Relaxed structures from a DFT study of these cases:
- Sn on Ga's site with added H near the interface of amorphous HfO2 on amorphous InGa3Zn2O8
- Sn on Ga's site near the interface of amorphous HfO2 on amorphous InGa3Zn2O8

They can include metastable forms and reference structures, such as a clean host or a free molecule. Learned potentials proposed many of the starting structures, and made any amorphous part.

A periodic cell (Ga29HHf40In10O160SnZn20, charge +4), relaxed in r2SCAN:
261
Lattice="11 0 0 0 11 0 0 0 25.96" pbc="T T T"
O 6.327 8.373 0.013
Ga 0.855 4.851 0.22
O 0.575 1.323 0.374
Ga 1.802 9.346 0.554
O 4.527 5.731 0.728
O 4.289 10.987 0.659
O 0.483 8.08 0.863
O 3.444 8.451 0.902
Zn 4.736 1.9 0.965
O 10.257 5.845 0.984
In 9.698 2.432 1.082
O 7.633 9.957 1.349
Zn 7.226 0.838 1.728
O 1.83 5.515 1.698
O 7.179 5.862 1.696
Zn 7.073 7.952 1.773
In 9.795 9.802 1.825
O 1.045 10.373 1.94
Ga 1.379 1.3 2.112
O 6.219 2.595 2.14
Zn 5.712 4.562 2.081
Ga 4.488 9.766 2.085
O 3.136 2.026 2.154
Ga 0.521 6.779 2.296
O 8.961 7.802 2.328
O 0.57 3.048 2.38
O 9.291 0.836 2.456
O 8.865 3.71 2.55
Ga 8.894 5.596 2.527
In 3.48 6.751 2.456
Zn 2.614 3.832 2.697
O 5.235 8.076 2.841
O 5.774 0.066 2.98
O 1.727 7.876 3.159
O 4.242 4.851 3.363
O 3.362 10.179 3.491
O 10.578 5.813 3.579
Zn 4.065 1.031 3.675
Zn 7.554 2.84 3.655
Ga 1.517 9.688 3.725
Ga 0.153 4.076 3.897
O 1.147 0.763 4.048
O 10.272 9.626 3.989
O 8.149 6.032 4.279
In 10.05 0.785 4.49
In 9.008 7.941 4.496
Ga 6.715 10.641 4.49
O 1.889 4.245 4.58
Ga 5.43 7.865 4.703
O 7.066 8.879 4.709
O 3.478 6.856 4.811
O 7.981 0.976 4.933
O 10.206 2.953 5.007
O 6.611 3.533 5.129
O 3.686 2.042 5.204
Ga 3.483 5.008 5.158
Ga 7.194 5.181 5.556
O 1.594 9.32 5.579
O 5.864 6.416 5.714
In 1.887 1.351 5.948
O 5.822 0.238 5.988
Ga 2.712 7.984 6.022
Zn 5.064 2.886 6.181
O 4.518 8.664 6.32
O 10.764 0.351 6.532
O 9.658 7.906 6.468
Zn 10.936 9.339 6.57
Ga 7.414 1.121 6.762
Ga 10.371 3.36 6.783
O 4.064 4.507 6.861
Ga 4.663 10.357 7.08
O 2.986 0.102 7.322
O 1.031 2.706 7.288
O 10.441 5.117 7.253
O 7.861 5.195 7.305
Zn 5.601 7.202 7.41
O 6.267 2.308 7.609
O 9.025 2.296 7.567
Ga 9.079 6.59 7.615
O 1.986 7.283 7.558
O 8.236 10.741 7.783
Zn 0.953 5.707 8.11
Ga 9.866 0.592 8.187
O 7.317 7.633 8.284
O 0.295 9.83 8.587
O 5.69 10.355 8.625
In 7.66 3.599 8.695
Ga 4.199 4.615 8.79
Ga 2.096 10.352 8.756
O 4.52 6.626 8.924
Ga 7.393 9.407 8.856
Zn 1.776 2.573 8.978
Zn 5.433 1.511 9.214
O 3.766 2.806 9.177
O 10.127 6.886 9.203
Ga 2.788 7.343 9.254
O 3.386 9.141 9.275
O 2.326 5.396 9.507
O 5.984 4.612 9.643
O 1.955 0.719 9.943
Ga 10.623 8.653 9.879
O 9.844 0.992 10.019
O 7.12 2.045 10.115
O 8.883 9.327 10.13
In 6.305 6.642 10.204
O 1.311 7.845 10.427
Ga 4.751 9.844 10.412
O 8.857 4.16 10.479
O 6.33 8.831 10.574
O 1.069 3.063 10.711
Ga 9.54 5.875 10.7
O 4.82 0.61 10.832
Ga 8.26 0.923 11.024
Zn 0.445 0.507 11.07
In 3.303 1.943 11.22
O 8.115 6.857 11.224
Ga 1.796 4.704 11.28
Zn 7.163 3.485 11.554
O 3.516 4.032 11.618
O 0.044 5.385 11.663
Ga 7.923 8.82 11.71
O 0.092 9.656 11.822
In 10.225 3.141 12.016
O 5.14 6.751 12.03
O 3.791 9.116 12.011
H 4.218 8.226 12.108
O 7.694 10.669 12.249
Sn 1.331 8.141 12.417
O 8.313 2.111 12.506
Ga 4.614 5.08 12.556
O 10.991 1.306 12.787
O 2.275 6.369 12.845
O 6.187 4.21 12.95
O 2.87 0.887 12.964
O 1.334 3.711 13.283
O 10.737 7.417 13.424
O 7.842 8.241 13.447
Zn 6.191 7.423 13.538
Zn 10.38 10.489 13.462
Zn 3.562 10.183 13.674
O 9.746 4.229 13.786
Hf 0.336 5.483 13.861
Hf 7.436 0.829 14.111
Hf 1.57 1.915 14.099
O 2.179 8.656 14.19
O 4.329 5.256 14.43
O 5.744 2.044 14.691
Zn 9.147 7.516 14.673
Hf 3.244 6.933 14.827
O 8.969 10.713 14.76
O 5.006 7.985 14.905
Hf 5.801 4.027 15.042
O 0.613 10.88 15.036
O 8.473 2.178 15.342
O 6.142 10.635 15.258
O 1.712 5.654 15.385
O 3.019 2.427 15.495
O 7.372 5.118 15.545
O 10.138 5.969 15.588
O 3.39 10.552 15.558
O 0.371 2.291 15.712
Hf 9.169 4.112 15.801
Hf 9.971 0.904 16.121
Hf 4.607 1.04 16.117
O 7.977 7.918 16.19
Hf 1.56 9.517 16.206
Hf 6.213 8.936 16.474
O 2.719 7.714 16.646
O 0.002 8.134 16.681
O 5.447 3.972 17.017
Hf 1.835 3.037 17.143
O 10.971 4.164 17.073
Hf 0.709 6.229 17.093
O 5.476 7.224 17.514
O 10.233 10.424 17.497
O 5.944 1.228 17.621
O 8.453 4.329 17.696
Hf 6.866 5.684 17.799
Hf 9.173 8.553 17.771
O 3.506 1.937 17.9
O 9.512 1.868 17.889
O 7.553 9.79 17.89
O 2.231 10.132 17.915
O 2.197 4.868 18.026
O 5.013 9.725 18.005
O 1.042 1.818 18.532
Hf 3.696 8.136 18.472
O 8.242 6.909 18.696
Hf 5.286 2.886 18.8
Hf 10.056 3.684 18.902
O 10.758 5.814 18.903
O 1.669 7.557 19.015
Hf 10.087 0.459 19.263
Hf 2.676 0.563 19.336
Hf 6.422 10.987 19.253
O 6.064 4.835 19.405
O 10.154 8.488 19.565
O 3.853 6.495 19.688
O 6.923 2.128 19.802
Hf 1.783 5.653 19.933
O 4.629 0.967 20.01
O 3.258 9.448 20.131
O 8.383 10.836 20.14
O 8.822 4.571 20.238
O 0.789 10.828 20.178
O 0.709 3.947 20.328
O 4.199 3.476 20.43
Hf 9.481 6.538 20.444
O 9.845 2.129 20.474
Hf 0.989 8.816 20.556
O 6.162 9.788 20.972
O 2.346 1.674 21.136
Hf 4.762 5.343 21.185
Hf 7.646 3.26 21.302
O 0.422 6.818 21.285
O 8.083 7.719 21.334
Hf 0.538 2.344 21.563
O 2.686 5.625 21.753
Hf 8.13 9.664 21.824
Hf 4.382 9.074 21.882
Hf 4.197 2.032 21.999
O 6.653 4.907 21.978
O 5.322 7.202 22.025
O 10.297 9.51 21.963
O 2.288 8.457 22.193
O 9.151 5.697 22.431
O 6.219 2.17 22.507
O 4.197 10.988 22.524
O 4.238 3.998 22.902
Hf 7.241 6.681 22.929
O 8.693 2.835 22.979
Hf 1.615 6.781 23.099
O 0.424 0.962 23.238
O 0.464 3.521 23.157
O 7.248 8.703 23.524
O 8.671 10.793 23.516
Hf 10.679 10.176 23.778
Hf 9.627 4.413 23.929
O 3.154 1.742 24.036
O 0.31 8.211 23.999
O 4.304 8.943 24.028
Hf 7.077 2.19 24.402
O 3.107 6.373 24.419
O 5.804 5.971 24.462
O 0.313 5.808 24.553
Hf 3.898 10.881 24.557
O 6.047 0.316 24.662
Hf 1.25 2.202 24.676
O 8.513 6.456 24.697
Hf 4.118 4.485 24.803
O 1.896 10.293 24.956
Hf 7.487 9.982 25.139
O 8.035 3.865 25.151
Hf 4.633 7.46 25.345
O 5.41 3.008 25.402
Hf 10.171 7.359 25.417
O 10.662 3.508 25.549
O 2.32 3.832 25.503
O 9.57 9.416 25.54
Zn 7.168 5.445 25.801
O 8.144 1.211 25.924

A periodic cell (Ga29HHf40In10O160SnZn20, charge +2), relaxed in r2SCAN:
261
Lattice="11 0 0 0 11 0 0 0 25.96" pbc="T T T"
O 6.354 8.361 -0.001
Ga 0.881 4.919 0.183
O 0.605 1.415 0.452
Ga 1.83 9.369 0.553
O 4.381 10.947 0.646
O 4.533 5.745 0.753
O 0.611 8.015 0.798
Zn 4.825 1.857 0.948
O 3.464 8.46 0.918
In 9.683 2.444 1.048
O 10.278 5.858 0.958
O 7.694 9.952 1.359
O 1.841 5.582 1.677
O 7.218 5.852 1.719
Zn 7.29 0.841 1.778
Zn 7.117 7.955 1.797
In 9.771 9.835 1.876
O 0.996 10.363 1.921
Zn 5.723 4.567 2.044
O 3.186 1.962 2.09
O 6.222 2.614 2.145
Ga 4.54 9.77 2.109
Ga 1.396 1.318 2.17
Zn 2.682 3.837 2.344
Ga 0.474 6.805 2.301
In 3.466 6.799 2.443
O 9.093 7.781 2.359
O 9.34 0.888 2.493
O 8.906 3.681 2.546
O 0.805 3.139 2.575
Ga 8.925 5.554 2.56
O 5.286 8.082 2.83
O 5.78 0.056 3.029
O 1.66 7.875 3.239
O 4.147 4.752 3.307
O 3.331 10.181 3.447
Zn 7.531 2.903 3.631
O 10.603 5.769 3.59
Zn 4.071 1.036 3.669
Ga 1.476 9.714 3.704
O 1.139 0.743 4.05
O 10.259 9.653 4.05
Ga 0.318 4.128 4.078
O 8.159 6.012 4.309
In 10.04 0.808 4.536
In 9.047 7.913 4.511
Ga 6.707 10.609 4.532
O 3.612 6.882 4.675
Ga 5.496 7.812 4.695
O 7.103 8.846 4.726
O 7.981 0.921 5.007
O 10.311 2.93 5.084
O 6.615 3.552 5.134
O 1.794 4.647 5.149
Ga 3.628 5.007 5.104
O 3.639 2.057 5.184
Ga 7.251 5.172 5.639
O 1.622 9.418 5.574
O 5.857 6.352 5.744
Ga 2.718 8.01 5.824
O 5.796 0.172 6.037
In 1.908 1.209 5.974
Zn 5.076 2.817 6.17
O 4.506 8.633 6.271
O 9.745 7.793 6.468
O 10.738 0.31 6.591
Zn 10.945 9.298 6.569
Ga 7.414 1.024 6.822
Ga 10.431 3.184 6.905
O 4.099 4.474 6.85
Zn 1.531 5.185 7.051
Ga 4.631 10.27 7.124
O 1.158 2.618 7.325
O 10.634 4.952 7.305
O 1.985 7.167 7.261
O 2.972 0.049 7.397
O 7.998 5.161 7.352
Zn 5.402 7.144 7.423
O 6.283 2.258 7.598
Ga 9.449 6.353 7.57
O 9.049 2.199 7.676
O 8.194 10.647 7.865
Ga 9.841 0.453 8.297
O 7.011 7.63 8.367
O 0.179 9.772 8.639
In 7.631 3.534 8.725
O 5.615 10.303 8.683
Ga 4.141 4.531 8.811
Ga 2.023 10.252 8.804
Ga 7.271 9.341 8.949
Zn 1.904 2.267 9.036
O 2.174 5.203 8.985
O 4.364 6.506 8.977
Ga 2.57 7.193 9.036
Zn 5.413 1.31 9.174
O 3.847 2.689 9.224
O 3.305 8.995 9.194
O 9.89 6.907 9.294
O 5.949 4.544 9.649
O 1.994 0.583 10.018
Ga 10.497 8.622 9.992
O 9.755 0.862 10.15
O 7.047 1.94 10.108
In 6.25 6.593 10.132
O 1.243 7.699 10.344
O 8.694 9.249 10.27
O 0.608 2.976 10.397
Ga 4.506 9.725 10.548
O 8.665 4.133 10.566
Ga 1.394 4.611 10.573
Ga 9.39 5.845 10.749
O 6.104 8.726 10.755
O 4.846 0.486 10.904
Zn 0.492 0.565 11.135
Ga 8.118 0.794 11.057
O 3.099 4.259 11.201
In 3.857 2.224 11.425
O 7.942 6.746 11.365
O 0.025 5.393 11.538
Zn 6.835 3.392 11.563
O 0.11 9.63 11.746
In 10.055 3.012 11.9
Ga 7.692 8.699 11.87
O 3.433 9.111 12.017
O 5.199 6.506 12.123
H 4.736 7.368 12.14
Sn 1.539 8.207 12.308
O 7.612 10.586 12.356
O 8.118 2.078 12.516
Ga 3.946 5.114 12.538
O 5.196 3.551 12.604
O 2.97 1.1 12.914
O 0.009 1.334 12.879
O 2.433 6.44 12.875
O 1.433 3.723 13.332
O 10.88 7.432 13.319
Zn 10.352 10.416 13.417
O 9.754 4.227 13.571
O 7.778 8.076 13.601
Zn 3.409 10.299 13.55
Hf 0.4 5.465 13.708
Zn 6.507 6.651 13.91
Hf 7.429 0.791 14.125
Hf 1.679 1.986 14.107
O 2.163 8.675 14.267
O 4.206 5.291 14.367
Zn 9.346 7.636 14.667
O 6.97 4.881 14.757
O 8.931 10.679 14.791
O 5.759 1.836 14.858
Hf 3.258 7.037 14.865
O 5.16 7.755 14.93
O 0.436 10.686 15.016
Hf 5.133 3.711 15.136
O 6.17 10.454 15.233
O 8.588 2.18 15.274
O 1.692 5.744 15.304
Hf 8.753 4.226 15.383
O 10.086 5.866 15.409
O 3.139 10.815 15.405
O 3.211 2.84 15.466
O 0.698 2.002 15.878
Hf 10.012 0.899 16.101
Hf 1.515 9.507 16.202
Hf 4.773 0.577 16.302
O 8.062 7.73 16.27
Hf 6.297 8.755 16.385
O 10.928 8.074 16.638
O 2.736 7.777 16.68
Hf 0.584 6.101 16.948
O 0.024 4.079 16.987
O 5.495 4.051 17.053
Hf 1.923 3.037 17.193
O 8.386 4.511 17.349
O 4.875 9.83 17.532
O 10.201 10.434 17.532
O 5.514 7.272 17.644
O 6.105 1.245 17.697
Hf 9.172 8.554 17.835
O 3.577 1.867 17.875
O 9.54 1.888 17.879
O 7.495 9.715 17.944
O 2.225 10.188 17.902
O 2.183 4.93 17.974
Hf 6.85 5.735 17.993
Hf 3.689 8.199 18.474
O 1.101 1.849 18.647
Hf 5.337 2.865 18.824
Hf 10.052 3.721 18.768
O 10.737 5.867 18.825
O 8.2 6.962 18.826
O 1.705 7.681 19.097
Hf 6.603 0.08 19.336
Hf 10.197 0.539 19.272
Hf 2.74 0.561 19.36
O 6.055 4.818 19.491
O 10.145 8.475 19.608
O 3.846 6.505 19.666
O 7.011 2.182 19.851
Hf 1.797 5.748 19.877
O 4.732 0.998 20.007
O 8.742 4.582 20.014
O 3.49 9.537 20.071
O 0.859 10.82 20.199
O 8.5 10.877 20.171
O 0.681 4.028 20.258
O 4.213 3.467 20.427
Hf 9.49 6.486 20.447
O 9.893 2.199 20.476
Hf 0.925 8.83 20.61
O 6.26 9.815 20.975
O 2.401 1.687 21.162
Hf 4.726 5.353 21.193
Hf 7.733 3.343 21.345
O 0.408 6.82 21.304
O 8.185 7.705 21.419
Hf 0.611 2.45 21.526
O 2.655 5.611 21.719
Hf 4.453 9.097 21.877
Hf 8.191 9.66 21.872
Hf 4.263 2.06 22.018
O 6.632 4.923 21.999
O 5.35 7.215 22.017
O 10.343 9.536 21.991
O 2.361 8.462 22.119
O 9.116 5.52 22.34
O 4.262 0.009 22.53
O 6.283 2.2 22.502
O 4.245 4.008 22.905
Hf 7.258 6.674 22.936
O 8.747 2.818 23.015
Hf 1.682 6.793 23.077
O 0.536 3.552 23.166
O 0.451 1.009 23.251
O 7.261 8.72 23.526
O 8.721 10.793 23.542
Hf 10.725 10.22 23.805
Hf 9.663 4.43 23.935
O 0.385 8.252 23.986
O 4.303 8.95 24.034
O 3.203 1.763 24.063
Hf 7.141 2.195 24.41
O 3.155 6.369 24.395
O 0.35 5.834 24.509
O 5.838 5.967 24.491
O 8.591 6.452 24.637
Hf 3.954 10.894 24.564
O 6.096 0.325 24.656
Hf 1.295 2.214 24.698
Hf 4.173 4.491 24.8
O 1.92 10.369 24.983
O 8.085 3.884 25.167
Hf 7.52 9.985 25.183
O 5.461 3.017 25.4
Hf 10.228 7.398 25.401
Hf 4.675 7.477 25.364
O 9.63 9.422 25.549
O 10.715 3.535 25.557
O 2.369 3.855 25.562
Zn 7.255 5.488 25.815
O 8.204 1.228 25.909

A periodic cell (Ga29HHf40In10O160SnZn20, charge +2), relaxed in r2SCAN:
261
Lattice="11 0 0 0 11 0 0 0 25.96" pbc="T T T"
Ga 0.854 4.841 0.2
O 0.606 1.317 0.356
Ga 1.804 9.34 0.541
O 4.512 5.726 0.723
O 4.275 10.972 0.655
O 0.526 8.039 0.826
O 3.441 8.441 0.907
Zn 4.757 1.877 0.963
O 10.261 5.824 0.958
In 9.717 2.421 1.071
O 7.679 9.948 1.326
Zn 7.267 0.836 1.718
O 1.82 5.495 1.691
O 7.17 5.844 1.7
Zn 7.066 7.95 1.774
In 9.77 9.799 1.824
O 1.025 10.352 1.929
Ga 1.387 1.278 2.1
O 6.202 2.598 2.137
Zn 5.697 4.555 2.053
Ga 4.487 9.75 2.085
O 3.141 2.006 2.151
Ga 0.499 6.767 2.28
O 9.017 7.768 2.329
O 0.582 3.02 2.364
In 3.46 6.739 2.446
O 9.326 0.846 2.46
O 8.896 3.708 2.545
Ga 8.887 5.594 2.511
Zn 2.613 3.815 2.685
O 5.22 8.051 2.85
O 5.76 0.03 2.982
O 1.703 7.844 3.173
O 4.232 4.85 3.364
O 3.338 10.152 3.479
Zn 7.536 2.87 3.6
O 10.575 5.788 3.568
Zn 4.062 1.003 3.66
Ga 1.5 9.658 3.715
Ga 0.142 4.052 3.863
O 1.153 0.741 4.048
O 10.283 9.62 4.002
O 8.152 6.022 4.282
In 10.06 0.778 4.482
In 9.03 7.923 4.478
Ga 6.72 10.609 4.468
O 1.875 4.227 4.575
Ga 5.438 7.829 4.697
O 7.073 8.847 4.708
O 3.476 6.843 4.837
O 7.999 0.923 4.938
O 10.216 2.934 5.004
O 6.648 3.507 5.135
Ga 3.462 4.989 5.143
O 3.7 1.987 5.214
Ga 7.208 5.165 5.552
O 1.6 9.313 5.586
O 5.869 6.391 5.726
In 1.908 1.287 5.946
O 5.845 0.196 5.99
Ga 2.722 7.984 6.034
Zn 5.078 2.864 6.149
O 4.533 8.643 6.337
O 9.665 7.894 6.469
O 10.779 0.326 6.553
Zn 10.949 9.321 6.593
Ga 7.425 1.09 6.742
Ga 10.415 3.344 6.769
O 4.065 4.476 6.845
Ga 4.693 10.333 7.089
O 1.069 2.679 7.264
O 10.455 5.102 7.254
O 7.873 5.201 7.309
O 3.008 0.046 7.351
Zn 5.609 7.195 7.41
O 6.287 2.286 7.586
O 9.06 2.29 7.561
Ga 9.102 6.582 7.618
O 2.005 7.318 7.598
O 8.245 10.732 7.802
Zn 0.963 5.732 8.082
Ga 9.873 0.593 8.188
O 7.307 7.628 8.315
O 0.341 9.783 8.621
O 5.699 10.331 8.649
In 7.683 3.578 8.662
Ga 4.214 4.59 8.757
Ga 2.132 10.308 8.797
O 4.521 6.587 8.913
Ga 7.398 9.402 8.875
Zn 1.796 2.517 8.959
Zn 5.479 1.446 9.183
O 3.784 2.786 9.175
O 10.157 6.888 9.207
Ga 2.804 7.312 9.304
O 3.414 9.11 9.396
O 2.317 5.365 9.476
O 6 4.574 9.621
O 2.01 0.709 9.95
Ga 10.669 8.651 9.949
O 9.867 0.951 10.02
O 7.168 2.01 10.068
O 8.892 9.294 10.146
In 6.3 6.613 10.197
O 8.851 4.158 10.474
O 1.355 7.811 10.505
Ga 4.744 9.831 10.534
O 0.939 3.042 10.62
O 6.306 8.815 10.639
Ga 9.55 5.869 10.687
O 4.906 0.617 10.861
Ga 8.283 0.9 11.016
Zn 0.495 0.556 11.084
In 3.39 1.964 11.202
Ga 1.721 4.627 11.188
O 8.117 6.836 11.216
Zn 7.112 3.463 11.481
O 3.445 4.044 11.602
O 0.064 5.414 11.647
Ga 7.931 8.782 11.72
O 0.139 9.67 11.821
In 10.175 3.145 12.021
O 5.127 6.694 11.97
O 3.563 9.528 12.191
O 7.742 10.639 12.246
H 3.172 10.462 12.296
O 8.246 2.098 12.499
Sn 1.456 8.227 12.489
Ga 4.552 5.078 12.552
O 2.759 0.912 12.84
O 10.893 1.293 12.78
O 6.105 4.131 12.879
O 2.317 6.41 12.954
O 1.275 3.683 13.228
Zn 6.142 7.385 13.437
O 10.785 7.453 13.422
Zn 10.329 10.465 13.442
O 7.807 8.196 13.454
O 9.709 4.285 13.737
Hf 0.349 5.501 13.832
Hf 7.409 0.822 14.071
Hf 1.519 1.871 14.056
Zn 4.197 9.746 14.121
O 2.175 8.611 14.344
O 4.4 5.262 14.445
O 5.721 2.006 14.647
Zn 9.14 7.46 14.652
O 4.96 8.03 14.819
O 8.925 10.694 14.761
Hf 3.205 6.845 14.889
Hf 5.882 4.001 14.989
O 0.595 10.915 15.027
O 6.014 10.532 15.104
O 8.415 2.166 15.312
O 1.706 5.551 15.406
O 2.926 2.427 15.464
O 7.429 5.093 15.495
O 0.222 2.371 15.622
O 10.168 5.941 15.571
O 3.345 10.605 15.622
Hf 9.243 4.057 15.782
Hf 9.938 0.896 16.102
Hf 4.537 1.12 16.106
O 7.987 7.883 16.184
Hf 1.516 9.522 16.213
Hf 6.243 8.903 16.507
O 2.673 7.659 16.69
O 10.986 8.106 16.677
O 5.449 3.877 16.935
Hf 1.796 3.052 17.119
O 10.975 4.158 17.105
Hf 0.716 6.218 17.114
O 5.479 7.17 17.38
O 10.295 10.404 17.457
O 5.906 1.169 17.574
O 8.466 4.306 17.646
Hf 6.897 5.662 17.754
Hf 9.189 8.531 17.759
O 7.591 9.819 17.82
O 9.48 1.838 17.869
O 3.489 1.958 17.873
O 2.249 10.079 17.928
O 2.202 4.856 18.03
O 5.067 9.628 18.067
O 1.03 1.77 18.454
Hf 3.672 8.116 18.488
O 8.232 6.896 18.674
Hf 5.291 2.869 18.774
Hf 10.033 3.662 18.911
O 10.74 5.808 18.901
O 1.644 7.544 19.029
Hf 10.077 0.423 19.239
Hf 6.413 10.965 19.244
Hf 2.672 0.545 19.317
O 6.059 4.81 19.327
O 10.14 8.489 19.552
O 3.855 6.492 19.668
O 6.926 2.11 19.76
Hf 1.769 5.645 19.945
O 4.628 0.951 19.966
O 3.244 9.449 20.135
O 8.375 10.81 20.117
O 8.816 4.546 20.226
O 0.784 10.826 20.166
O 0.708 3.913 20.292
O 9.862 2.091 20.44
O 4.227 3.46 20.419
Hf 9.457 6.516 20.454
Hf 0.974 8.808 20.565
O 6.155 9.788 20.964
O 2.355 1.667 21.104
Hf 4.745 5.341 21.17
Hf 7.613 3.251 21.289
O 0.401 6.801 21.28
O 8.061 7.708 21.312
Hf 0.541 2.312 21.546
O 2.664 5.604 21.742
Hf 8.118 9.647 21.826
O 6.638 4.907 21.94
Hf 4.374 9.064 21.883
O 10.296 9.496 21.943
Hf 4.205 2.032 22.001
O 5.305 7.194 22.012
O 2.281 8.443 22.18
O 9.132 5.709 22.439
O 6.227 2.141 22.483
O 4.205 10.985 22.515
O 8.704 2.824 22.931
O 4.242 3.983 22.89
Hf 7.238 6.681 22.936
O 0.468 3.505 23.124
Hf 1.62 6.761 23.095
O 0.433 0.947 23.219
O 7.228 8.7 23.5
O 8.68 10.771 23.504
Hf 10.678 10.161 23.767
Hf 9.633 4.405 23.887
O 3.159 1.732 24.018
O 0.31 8.199 23.973
O 4.284 8.934 24.017
Hf 7.099 2.186 24.398
O 3.102 6.358 24.403
O 0.306 5.791 24.525
O 5.794 5.956 24.451
Hf 3.91 10.872 24.554
O 6.057 0.305 24.672
Hf 1.257 2.196 24.661
O 8.492 6.514 24.711
Hf 4.134 4.475 24.784
O 1.904 10.282 24.941
O 8.019 3.905 25.07
Hf 7.49 9.962 25.158
Hf 4.635 7.452 25.348
O 5.417 2.993 25.391
Hf 10.177 7.353 25.405
O 10.661 3.495 25.521
O 2.321 3.827 25.48
O 9.595 9.408 25.521
Zn 7.186 5.468 25.801
O 8.189 1.256 25.883
O 6.292 8.374 25.956
